Relaxed crystal structures

CuV4S8 (F-43m), relaxed in PBEsol:
{"group": "F-43m", "cell": {"a": 9.416}, "sites": [["Cu", "4a", 0, 0, 0], ["V", "16e", 0.6088, 0.6088, 0.6088], ["S", "16e", 0.3696, 0.3696, 0.3696], ["S", "16e", 0.8653, 0.8653, 0.8653]]}

LiV4S8 (P63/mmc), relaxed in PBEsol:
{"group": "P6_3/mmc", "cell": {"a": 6.272, "c": 12.658}, "sites": [["Li", "2a", 0, 0, 0], ["V", "2b", 0, 0, 0.25], ["V", "6h", 0.4947, -0.0106, 0.25], ["S", "4f", "1/3", "2/3", 0.131], ["S", "12k", 0.8321, 0.6642, 0.1353]]}

GaMo4S8 (F-43m), relaxed in PBEsol:
{"group": "F-43m", "cell": {"a": 9.665}, "sites": [["Ga", "4a", 0, 0, 0], ["Mo", "16e", 0.6027, 0.6027, 0.6027], ["S", "16e", 0.3653, 0.3653, 0.3653], ["S", "16e", 0.8637, 0.8637, 0.8637]]}

LiV4S8 (P-3m1), relaxed in PBEsol:
{"group": "P-3m1", "cell": {"a": 6.288, "c": 6.317}, "sites": [["Li", "1a", 0, 0, 0], ["V", "1b", 0, 0, 0.5], ["V", "3f", 0.5, 0, 0.5], ["S", "6i", 0.1679, 0.8321, 0.2683], ["S", "2d", "1/3", "2/3", 0.7314]]}

NiV4S8 (C2/m), relaxed in PBEsol:
{"group": "C2/m", "cell": {"a": 10.88, "b": 6.47, "c": 7.659, "beta": 133.98}, "sites": [["Ni", "2a", 0, 0, 0], ["V", "4h", 0, 0.2891, 0.5], ["V", "4i", 0.2681, 0, 0.0236], ["S", "4i", 0.0307, 0, 0.3344], ["S", "4i", 0.4414, 0, 0.6716], ["S", "8j", 0.2057, 0.2504, 0.1743]]}
